Relaxed surfaces of ZnSnN2 (I-42d)

Miller indices refer to the conventional cell with roughly a = 4.8 Å, c = 9.5 Å. A slab's termination, or an adsorbate's site, needn't be the most stable one. Unless it was free, the lattice is the bulk crystal's, which may come from another functional.

A (211) slab (40 N, 20 Sn and 20 Zn atoms), relaxed in r2SCAN with the first 30 atoms held:
80
Lattice="5.8461 0 0 0.1374 17.7995 0 0 0 24.6391" pbc="T T F"
Zn 1.994 5.09 10.493
Zn 2.063 13.99 10.493
N 0.058 5.714 10.759
N 0.126 14.614 10.759
Sn 0.997 1.912 11.011
Sn 1.066 10.812 11.011
N 4.894 2.553 11.284
N 4.963 11.452 11.284
Sn 0.069 7.635 11.529
Sn 0.137 16.534 11.529
N 3.966 8.283 11.782
N 4.034 17.183 11.782
Zn 4.918 4.457 12.047
Zn 4.986 13.357 12.047
N 2.981 5.089 12.293
N 3.049 13.989 12.293
Zn 3.92 1.28 12.565
Zn 3.989 10.18 12.565
N 1.983 1.904 12.831
N 2.052 10.804 12.831
Sn 2.992 7.002 13.083
Sn 3.06 15.902 13.083
N 1.043 7.643 13.355
N 1.111 16.542 13.355
Sn 1.994 3.825 13.601
Sn 2.063 12.725 13.601
N 0.045 4.473 13.854
N 0.114 13.373 13.854
Zn 0.997 0.647 14.119
Zn 1.066 9.547 14.119
N 0.659 0.98 7.231
Sn 2.18 6.697 7.308
Zn 4.819 0.05 7.436
N 5.807 16.078 7.62
N 0.228 6.957 7.804
Zn 0.751 2.676 8.063
N 4.924 12.841 8.143
N 4.945 3.705 8.179
Sn 1.644 17.138 8.168
Zn 0.854 12.49 8.433
N 3.42 0.576 8.583
Zn 5.645 8.646 8.595
N 3.97 9.5 8.691
Sn 4.978 5.609 8.883
Sn 4.833 14.803 8.855
N 3.035 6.323 9.21
N 2.869 15.415 9.173
Sn 4.042 11.394 9.338
Sn 3.838 2.471 9.365
N 1.929 3.201 9.685
N 2.121 12.092 9.731
Zn 3.011 8.268 9.921
Zn 3.236 17.157 10.125
N 1.075 8.905 10.225
N 1.207 17.771 10.3
N 4.903 1.291 14.361
N 4.955 10.209 14.386
Zn 0.058 6.331 14.661
Zn 0.15 15.226 14.665
N 3.955 6.981 14.938
N 4.061 15.874 14.906
Sn 4.973 3.213 15.285
Sn 5.162 12.113 15.37
N 2.982 3.827 15.462
N 3.103 12.733 15.47
Sn 3.997 0.004 15.692
Sn 3.986 8.918 15.662
Zn 2.852 14.656 15.93
Zn 2.752 5.722 15.957
N 2.091 0.661 16.075
N 2.071 9.583 16.095
Zn 1.823 11.509 16.347
Zn 1.782 2.606 16.48
N 1.055 6.391 16.451
N 1.141 15.245 16.495
Sn 0.827 17.155 16.923
N 0.023 2.878 17.049
Sn 0.685 8.243 16.988
N 1.92 12.267 18.597
N 1.743 12.976 19.412
